Relaxed structures from a DFT study of the reaction Al(CH3)3(g) + H* → Al(CH3)2* + CH4(g) (exchange with a surface group; the two bonds swap partners) at a surface C atom on H-covered 4H-SiC(000-1)

They can include metastable forms, forms that only their symmetry keeps from distorting, and reference structures, such as a clean host or a free molecule. Many lattices were held, and may come from another functional. Learned potentials proposed many of the starting structures, and made any amorphous part.

A free molecule (1 Al, 3 C and 9 H atoms), relaxed in r2SCAN+rVV10:
13
pbc="F F F"
Al 0.011 -0.021 -0.003
C -0.237 -0.219 -1.93
H -0.291 0.771 -2.402
H 0.584 -0.749 -2.423
H -1.171 -0.727 -2.187
C 1.802 0.065 0.772
H 2.086 1.112 0.946
H 1.857 -0.425 1.749
H 2.578 -0.366 0.133
C -1.554 0.133 1.155
H -1.931 -0.865 1.416
H -1.345 0.641 2.102
H -2.388 0.651 0.671

A slab (1 Al, 51 C, 33 H and 48 Si atoms), relaxed in r2SCAN+rVV10 with the first 36 atoms held:
133
Lattice="10.6518 0 0 -5.3259 9.2247 0 0 0 27.5" pbc="T T F"
H 3.551 0 6
H 8.877 0 6
H 0.888 1.538 6
H 6.213 1.538 6
H -1.775 3.075 6
H 3.551 3.075 6
H 0.888 4.612 6
H 6.213 4.612 6
H -1.775 6.15 6
H 3.551 6.15 6
H -4.438 7.687 6
H 0.888 7.687 6
Si 3.551 0 7.49
Si 8.877 0 7.49
Si 0.888 1.538 7.49
Si 6.213 1.538 7.49
Si -1.775 3.075 7.49
Si 3.551 3.075 7.49
Si 0.888 4.612 7.49
Si 6.213 4.612 7.49
Si -1.775 6.15 7.49
Si 3.551 6.15 7.49
Si -4.438 7.687 7.49
Si 0.888 7.687 7.49
C 0 0 8.117
C 5.326 0 8.117
C 2.663 1.538 8.117
C 7.989 1.538 8.117
C 0 3.075 8.117
C 5.326 3.075 8.117
C -2.663 4.612 8.117
C 2.663 4.612 8.117
C 0 6.15 8.117
C 5.326 6.15 8.117
C -2.663 7.687 8.117
C 2.663 7.687 8.117
Si 0 0 10.007
Si 5.326 0 10.007
Si 2.663 1.537 10.007
Si 7.989 1.538 10.007
Si 0 3.075 10.008
Si 5.326 3.075 10.008
Si -2.663 4.612 10.007
Si 2.663 4.612 10.007
Si 0 6.15 10.008
Si 5.326 6.15 10.007
Si -2.663 7.687 10.007
Si 2.663 7.687 10.007
C 3.551 0 10.641
C 8.876 0 10.64
C 0.888 1.537 10.641
C 6.214 1.537 10.641
C -1.775 3.075 10.641
C 3.55 3.075 10.641
C 0.888 4.612 10.641
C 6.214 4.612 10.641
C -1.775 6.149 10.642
C 3.55 6.149 10.641
C -4.438 7.687 10.641
C 0.887 7.687 10.641
Si 8.876 0 12.523
Si 0.887 1.536 12.525
Si 6.214 1.537 12.525
Si -1.775 3.075 12.525
Si 3.55 3.075 12.524
Si 0.887 4.613 12.525
Si 6.215 4.612 12.525
Si -1.775 6.149 12.526
Si 3.55 6.15 12.524
Si -4.438 7.687 12.524
Si 0.887 7.687 12.525
Si -1.776 9.224 12.524
C 1.776 -0.001 13.154
C -0.888 1.537 13.153
C 4.438 1.537 13.154
C 1.776 3.075 13.156
C 7.101 3.075 13.155
C -0.887 4.612 13.156
C 4.439 4.611 13.154
C -3.55 6.149 13.156
C 1.775 6.149 13.154
C -0.888 7.687 13.157
C 4.439 7.688 13.152
C 1.776 9.224 13.154
Si 4.442 1.532 15.044
Si 9.763 1.536 15.044
Si 1.768 3.073 15.046
Si 7.101 3.074 15.047
Si -0.888 4.611 15.048
Si 4.441 4.618 15.043
Si -3.55 6.149 15.049
Si 1.776 6.15 15.045
Si -0.887 7.686 15.049
Si 4.438 7.688 15.042
Si -3.552 9.224 15.044
Si 1.776 9.224 15.045
C 3.549 0 15.644
C 0.886 1.535 15.637
C 6.214 1.536 15.64
C -1.775 3.074 15.643
C 3.549 3.075 15.635
C 0.888 4.613 15.645
C 6.213 4.611 15.645
C -1.775 6.149 15.645
C 3.551 6.151 15.634
C -4.439 7.687 15.642
C 0.888 7.687 15.643
C 3.55 9.224 15.64
H 3.547 0.001 16.747
H 0.88 1.532 16.738
H 6.216 1.533 16.741
H 3.586 3.057 16.742
H 8.877 3.07 16.746
H 0.885 4.615 16.748
H 6.21 4.613 16.748
H -1.771 6.145 16.749
H 3.551 6.156 16.734
H 0.891 7.689 16.746
H 6.209 7.69 16.745
H 3.551 9.222 16.743
H 4.768 1.387 18.715
H 5.625 2.935 18.679
H 2.23 5.735 18.701
H 0.597 2.798 18.781
H 3.99 5.762 18.92
H 1.494 1.291 19.037
Al 3.107 3.329 19.133
C 4.819 2.381 19.171
C 3.063 5.281 19.249
C 1.429 2.343 19.331
H 5.136 2.228 20.212
H 2.923 5.564 20.302
H 1.134 2.354 20.39

A slab (1 Al, 51 C, 33 H and 48 Si atoms), relaxed in r2SCAN+rVV10 with the first 36 atoms held:
133
Lattice="10.6518 0 0 -5.3259 9.2247 0 0 0 27.5" pbc="T T F"
H 3.551 0 6
H 8.877 0 6
H 0.888 1.538 6
H 6.213 1.538 6
H -1.775 3.075 6
H 3.551 3.075 6
H 0.888 4.612 6
H 6.213 4.612 6
H -1.775 6.15 6
H 3.551 6.15 6
H -4.438 7.687 6
H 0.888 7.687 6
Si 3.551 0 7.49
Si 8.877 0 7.49
Si 0.888 1.538 7.49
Si 6.213 1.538 7.49
Si -1.775 3.075 7.49
Si 3.551 3.075 7.49
Si 0.888 4.612 7.49
Si 6.213 4.612 7.49
Si -1.775 6.15 7.49
Si 3.551 6.15 7.49
Si -4.438 7.687 7.49
Si 0.888 7.687 7.49
C 0 0 8.117
C 5.326 0 8.117
C 2.663 1.538 8.117
C 7.989 1.538 8.117
C 0 3.075 8.117
C 5.326 3.075 8.117
C -2.663 4.612 8.117
C 2.663 4.612 8.117
C 0 6.15 8.117
C 5.326 6.15 8.117
C -2.663 7.687 8.117
C 2.663 7.687 8.117
Si 0 0 10.007
Si 5.326 0 10.007
Si 2.663 1.538 10.008
Si 7.988 1.538 10.007
Si 0 3.075 10.007
Si 5.325 3.075 10.008
Si -2.664 4.612 10.006
Si 2.663 4.612 10.007
Si 0 6.149 10.007
Si 5.326 6.149 10.007
Si -2.663 7.688 10.007
Si 2.663 7.687 10.007
C 3.551 0.001 10.642
C 8.876 0 10.639
C 0.888 1.538 10.642
C 6.213 1.537 10.642
C -1.776 3.075 10.64
C 3.55 3.075 10.644
C 0.888 4.611 10.642
C 6.213 4.612 10.642
C -1.775 6.149 10.639
C 3.551 6.149 10.641
C -4.438 7.688 10.639
C 0.888 7.687 10.639
Si 3.551 0.001 12.526
Si 8.876 0 12.521
Si 0.888 1.538 12.526
Si 6.212 1.537 12.526
Si -1.776 3.075 12.522
Si 3.552 3.076 12.53
Si 0.889 4.611 12.525
Si 6.212 4.612 12.526
Si -1.775 6.149 12.521
Si 3.551 6.149 12.525
Si -4.438 7.688 12.522
Si 0.887 7.687 12.521
C 9.763 1.538 13.15
C -0.887 7.686 13.15
C 4.439 7.689 13.149
C 1.775 0 13.154
C 7.101 0 13.152
C 4.438 1.538 13.161
C 1.777 3.075 13.162
C 7.101 3.074 13.154
C -0.887 4.612 13.153
C 4.439 4.613 13.16
C 1.774 6.15 13.152
C -3.55 6.151 13.151
Si 7.1 -0.001 15.042
Si -0.888 1.538 15.038
Si 7.104 3.075 15.043
Si -0.887 4.611 15.042
Si -3.55 6.15 15.04
Si 1.775 6.153 15.04
Si -0.887 7.686 15.038
Si 4.438 7.688 15.038
Si -3.552 9.221 15.044
Si 4.428 1.545 15.058
Si 1.789 3.072 15.058
Si 4.432 4.605 15.057
C 8.876 0.001 15.637
C 0.885 1.536 15.636
C 6.212 1.538 15.643
C -1.773 3.074 15.639
C 0.89 4.613 15.644
C 6.216 4.612 15.634
C -1.774 6.149 15.638
C 3.548 6.154 15.631
C 0.886 7.688 15.638
C 6.212 7.685 15.64
C -1.775 9.22 15.634
C 3.554 3.077 15.703
H 0.862 1.527 16.737
H 6.234 1.526 16.747
H -1.771 3.073 16.741
H 0.872 4.632 16.749
H 6.233 4.622 16.735
H -1.776 6.151 16.742
H 3.541 6.176 16.731
H 0.885 7.688 16.741
H 6.21 7.683 16.743
H -1.771 9.198 16.734
H 3.554 9.223 16.74
Al 3.545 3.083 17.655
H 2.261 0.867 18.317
H 4.848 5.283 18.355
H 6.937 3.291 18.581
C 2.952 1.581 18.771
C 4.096 4.605 18.767
H 8.038 1.931 18.91
H 3.213 5.22 18.993
H 3.83 1.004 19.096
C 7.213 2.524 19.305
H 6.357 1.877 19.496
H 2.491 1.961 19.691
H 4.464 4.242 19.734
H 7.519 3.003 20.235

A slab (1 Al, 51 C, 33 H and 48 Si atoms), relaxed in r2SCAN+rVV10 with the first 36 atoms held:
133
Lattice="10.6518 0 0 -5.3259 9.2247 0 0 0 27.5" pbc="T T F"
H 3.551 0 6
H 8.877 0 6
H 0.888 1.538 6
H 6.213 1.538 6
H -1.775 3.075 6
H 3.551 3.075 6
H 0.888 4.612 6
H 6.213 4.612 6
H -1.775 6.15 6
H 3.551 6.15 6
H -4.438 7.687 6
H 0.888 7.687 6
Si 3.551 0 7.49
Si 8.877 0 7.49
Si 0.888 1.538 7.49
Si 6.213 1.538 7.49
Si -1.775 3.075 7.49
Si 3.551 3.075 7.49
Si 0.888 4.612 7.49
Si 6.213 4.612 7.49
Si -1.775 6.15 7.49
Si 3.551 6.15 7.49
Si -4.438 7.687 7.49
Si 0.888 7.687 7.49
C 0 0 8.117
C 5.326 0 8.117
C 2.663 1.538 8.117
C 7.989 1.538 8.117
C 0 3.075 8.117
C 5.326 3.075 8.117
C -2.663 4.612 8.117
C 2.663 4.612 8.117
C 0 6.15 8.117
C 5.326 6.15 8.117
C -2.663 7.687 8.117
C 2.663 7.687 8.117
Si 0 0 10.007
Si 5.326 0 10.007
Si 2.663 1.538 10.008
Si 7.988 1.538 10.007
Si 0 3.075 10.008
Si 5.326 3.075 10.008
Si -2.663 4.613 10.007
Si 2.663 4.612 10.007
Si 0 6.15 10.007
Si 5.326 6.15 10.007
Si -2.663 7.688 10.008
Si 2.663 7.687 10.007
C 3.551 0 10.642
C 8.876 0 10.641
C 0.888 1.537 10.642
C 6.213 1.537 10.642
C -1.776 3.075 10.641
C 3.55 3.075 10.642
C 0.888 4.612 10.641
C 6.214 4.613 10.641
C -1.775 6.15 10.641
C 3.551 6.15 10.641
C -4.438 7.688 10.641
C 0.888 7.687 10.641
Si 3.551 0 12.526
Si 8.876 0 12.524
Si 0.888 1.537 12.526
Si 6.213 1.537 12.525
Si -1.776 3.076 12.524
Si 3.55 3.075 12.526
Si 0.888 4.613 12.525
Si 6.214 4.612 12.524
Si -1.776 6.15 12.524
Si 3.55 6.15 12.524
Si -4.439 7.687 12.525
Si 0.888 7.688 12.524
C 1.775 0 13.157
C 7.101 0 13.155
C -0.888 1.538 13.154
C 4.438 1.538 13.157
C 1.775 3.075 13.157
C 7.101 3.075 13.155
C -0.888 4.613 13.154
C 4.438 4.613 13.154
C -3.551 6.15 13.154
C 1.775 6.15 13.154
C -0.888 7.687 13.154
C 4.438 7.687 13.154
Si 7.101 0 15.046
Si 4.442 1.538 15.048
Si 9.762 1.537 15.044
Si 1.773 3.078 15.048
Si 7.102 3.075 15.046
Si -0.888 4.613 15.045
Si 4.439 4.614 15.044
Si -3.551 6.149 15.046
Si 1.775 6.15 15.045
Si -0.886 7.686 15.045
Si 4.438 7.687 15.045
Si -3.553 9.222 15.048
C 3.55 0 15.643
C 8.877 0 15.642
C 0.887 1.537 15.642
C 6.216 1.538 15.642
C -1.775 3.075 15.642
C 3.551 3.075 15.643
C 0.886 4.615 15.639
C 6.213 4.612 15.642
C 3.55 6.15 15.642
C -1.776 6.151 15.642
C 0.888 7.688 15.642
C 6.212 7.685 15.641
H 8.876 0.001 16.745
H 0.861 1.537 16.745
H 6.219 1.538 16.743
H -1.775 3.075 16.745
H 3.564 3.097 16.745
H 0.883 4.62 16.741
H 6.213 4.613 16.745
H -1.775 6.149 16.745
H 3.55 6.15 16.745
H 0.888 7.686 16.745
H 6.211 7.682 16.743
H -1.762 9.202 16.746
H 0.684 3.172 18.676
H 2.219 4.056 18.702
H 5.063 0.634 18.773
H 5.07 2.405 18.778
H -3.123 8.209 18.792
H -4.654 9.099 18.76
Al 2.647 1.524 19.079
C 1.672 3.219 19.146
C 4.599 1.52 19.218
C -3.66 9.062 19.219
H 1.5 3.484 20.199
H 4.88 1.515 20.281
H -3.818 8.829 20.281

A slab (1 Al, 51 C, 33 H and 48 Si atoms), relaxed in r2SCAN+rVV10 with the first 36 atoms held:
133
Lattice="10.6518 0 0 -5.3259 9.2247 0 0 0 27.5" pbc="T T F"
H 3.551 0 6
H 8.877 0 6
H 0.888 1.538 6
H 6.213 1.538 6
H -1.775 3.075 6
H 3.551 3.075 6
H 0.888 4.612 6
H 6.213 4.612 6
H -1.775 6.15 6
H 3.551 6.15 6
H -4.438 7.687 6
H 0.888 7.687 6
Si 3.551 0 7.49
Si 8.877 0 7.49
Si 0.888 1.538 7.49
Si 6.213 1.538 7.49
Si -1.775 3.075 7.49
Si 3.551 3.075 7.49
Si 0.888 4.612 7.49
Si 6.213 4.612 7.49
Si -1.775 6.15 7.49
Si 3.551 6.15 7.49
Si -4.438 7.687 7.49
Si 0.888 7.687 7.49
C 0 0 8.117
C 5.326 0 8.117
C 2.663 1.538 8.117
C 7.989 1.538 8.117
C 0 3.075 8.117
C 5.326 3.075 8.117
C -2.663 4.612 8.117
C 2.663 4.612 8.117
C 0 6.15 8.117
C 5.326 6.15 8.117
C -2.663 7.687 8.117
C 2.663 7.687 8.117
Si 0 0 10.007
Si 5.326 0 10.007
Si 2.663 1.537 10.007
Si 7.989 1.538 10.007
Si 0 3.075 10.008
Si 5.326 3.075 10.008
Si -2.663 4.613 10.007
Si 2.662 4.613 10.007
Si 0 6.15 10.008
Si 5.326 6.15 10.007
Si -2.663 7.687 10.007
Si 2.663 7.687 10.007
C 3.551 0 10.641
C 8.876 0 10.64
C 0.888 1.538 10.641
C 6.213 1.538 10.641
C -1.776 3.076 10.641
C 3.55 3.075 10.641
C 0.887 4.612 10.642
C 6.213 4.613 10.641
C -1.776 6.15 10.642
C 3.55 6.15 10.641
C -4.438 7.687 10.64
C 0.887 7.687 10.641
Si 3.55 0 12.524
Si 8.876 0.001 12.523
Si 0.887 1.537 12.525
Si 6.214 1.538 12.525
Si -1.776 3.076 12.525
Si 3.55 3.075 12.524
Si 0.887 4.613 12.525
Si 6.214 4.613 12.525
Si -1.776 6.15 12.526
Si 3.55 6.151 12.525
Si -4.438 7.688 12.524
Si 0.887 7.688 12.525
C 1.775 0 13.153
C 7.101 0 13.154
C -0.889 1.538 13.152
C 4.438 1.538 13.155
C 1.776 3.076 13.156
C 7.101 3.076 13.155
C -0.888 4.613 13.156
C 4.438 4.612 13.154
C -3.551 6.15 13.156
C 1.774 6.15 13.155
C -0.888 7.688 13.157
C 4.438 7.689 13.152
Si 1.774 0 15.044
Si 7.101 0 15.046
Si 4.441 1.533 15.045
Si 9.762 1.537 15.043
Si 1.768 3.075 15.047
Si 7.101 3.075 15.047
Si -0.89 4.613 15.048
Si 4.44 4.619 15.044
Si -3.551 6.151 15.048
Si 1.775 6.151 15.046
Si -0.888 7.688 15.049
Si 4.438 7.69 15.042
C 3.549 0.001 15.645
C 8.876 0.001 15.641
C 0.885 1.536 15.635
C 6.214 1.537 15.641
C -1.776 3.075 15.643
C 3.549 3.077 15.636
C 0.886 4.613 15.645
C 6.212 4.613 15.645
C -1.776 6.151 15.645
C 3.551 6.153 15.634
C -4.44 7.688 15.641
C 0.888 7.688 15.644
H 3.547 0.004 16.748
H 8.878 0 16.744
H 0.878 1.532 16.735
H 6.218 1.534 16.743
H 3.587 3.054 16.743
H 8.877 3.071 16.746
H 0.881 4.614 16.748
H 6.209 4.614 16.748
H -1.777 6.153 16.747
H 3.552 6.16 16.735
H 0.891 7.69 16.747
H 6.209 7.691 16.744
H 0.558 2.789 18.732
H 2.128 5.776 18.667
H 4.771 1.484 18.841
H 5.596 3.049 18.78
H 1.518 1.313 18.935
H 3.872 5.854 18.971
Al 3.052 3.395 19.141
C 1.405 2.349 19.27
C 4.784 2.494 19.263
C 2.946 5.346 19.255
H 1.103 2.302 20.327
H 5.069 2.385 20.319
H 2.747 5.624 20.3

A slab (1 Al, 50 C, 29 H and 48 Si atoms), relaxed in r2SCAN+rVV10 with the first 36 atoms held:
128
Lattice="10.6518 0 0 -5.3259 9.2247 0 0 0 27.5" pbc="T T F"
H 3.551 0 6
H 8.877 0 6
H 0.888 1.538 6
H 6.213 1.538 6
H -1.775 3.075 6
H 3.551 3.075 6
H 0.888 4.612 6
H 6.213 4.612 6
H -1.775 6.15 6
H 3.551 6.15 6
H -4.438 7.687 6
H 0.888 7.687 6
Si 3.551 0 7.49
Si 8.877 0 7.49
Si 0.888 1.538 7.49
Si 6.213 1.538 7.49
Si -1.775 3.075 7.49
Si 3.551 3.075 7.49
Si 0.888 4.612 7.49
Si 6.213 4.612 7.49
Si -1.775 6.15 7.49
Si 3.551 6.15 7.49
Si -4.438 7.687 7.49
Si 0.888 7.687 7.49
C 0 0 8.117
C 5.326 0 8.117
C 2.663 1.538 8.117
C 7.989 1.538 8.117
C 0 3.075 8.117
C 5.326 3.075 8.117
C -2.663 4.612 8.117
C 2.663 4.612 8.117
C 0 6.15 8.117
C 5.326 6.15 8.117
C -2.663 7.687 8.117
C 2.663 7.687 8.117
Si 0 0 10.007
Si 5.326 0 10.007
Si 2.663 1.538 10.008
Si 7.988 1.538 10.007
Si 0 3.075 10.007
Si 5.325 3.075 10.008
Si -2.664 4.612 10.006
Si 2.663 4.612 10.007
Si 0 6.149 10.007
Si 5.326 6.15 10.007
Si -2.663 7.687 10.007
Si 2.663 7.687 10.007
C 3.551 0.001 10.641
C 8.876 0 10.639
C 0.888 1.538 10.641
C 6.212 1.537 10.642
C -1.776 3.075 10.639
C 3.55 3.075 10.644
C 0.888 4.611 10.641
C 6.213 4.612 10.641
C -1.775 6.149 10.639
C 3.551 6.149 10.641
C -4.438 7.687 10.639
C 0.888 7.687 10.639
Si 3.551 0.001 12.525
Si 8.876 0 12.521
Si 0.888 1.538 12.525
Si 6.212 1.537 12.525
Si -1.776 3.075 12.521
Si 3.551 3.076 12.529
Si 0.888 4.611 12.525
Si 6.212 4.612 12.525
Si -1.775 6.149 12.521
Si 3.551 6.148 12.525
Si -4.438 7.688 12.521
Si 0.887 7.687 12.521
C 9.763 1.538 13.149
C -0.887 7.686 13.148
C 4.439 7.689 13.149
C 1.775 -0.001 13.153
C 7.1 0 13.153
C 4.438 1.538 13.16
C 1.776 3.075 13.16
C 7.101 3.074 13.152
C -0.888 4.612 13.152
C 4.438 4.613 13.16
C 1.774 6.15 13.151
C -3.55 6.15 13.15
Si 7.1 -0.001 15.042
Si 9.763 1.537 15.037
Si 7.103 3.076 15.041
Si -0.888 4.611 15.042
Si -3.551 6.15 15.039
Si 1.775 6.153 15.039
Si -0.888 7.687 15.036
Si 4.437 7.688 15.037
Si -3.552 9.221 15.043
Si 4.427 1.546 15.057
Si 1.788 3.071 15.056
Si 4.431 4.604 15.058
C 8.876 0.001 15.636
C 0.884 1.536 15.634
C 6.212 1.539 15.643
C -1.774 3.074 15.638
C 0.89 4.612 15.642
C 6.216 4.611 15.635
C -1.775 6.15 15.636
C 3.547 6.154 15.63
C 0.886 7.688 15.637
C 6.211 7.685 15.639
C -1.775 9.22 15.632
C 3.552 3.077 15.701
H 8.88 0 16.739
H 0.862 1.527 16.735
H 6.234 1.53 16.748
H -1.774 3.071 16.741
H 0.871 4.632 16.747
H 6.237 4.615 16.737
H -1.776 6.155 16.739
H 3.539 6.177 16.73
H 0.883 7.686 16.74
H 6.21 7.683 16.742
H -1.772 9.197 16.732
Al 3.532 3.082 17.651
H 2.258 0.858 18.318
H 4.827 5.285 18.347
C 2.946 1.577 18.766
C 4.088 4.599 18.767
H 3.204 5.205 19.014
H 3.829 1.008 19.092
H 2.486 1.958 19.687
H 4.474 4.231 19.725
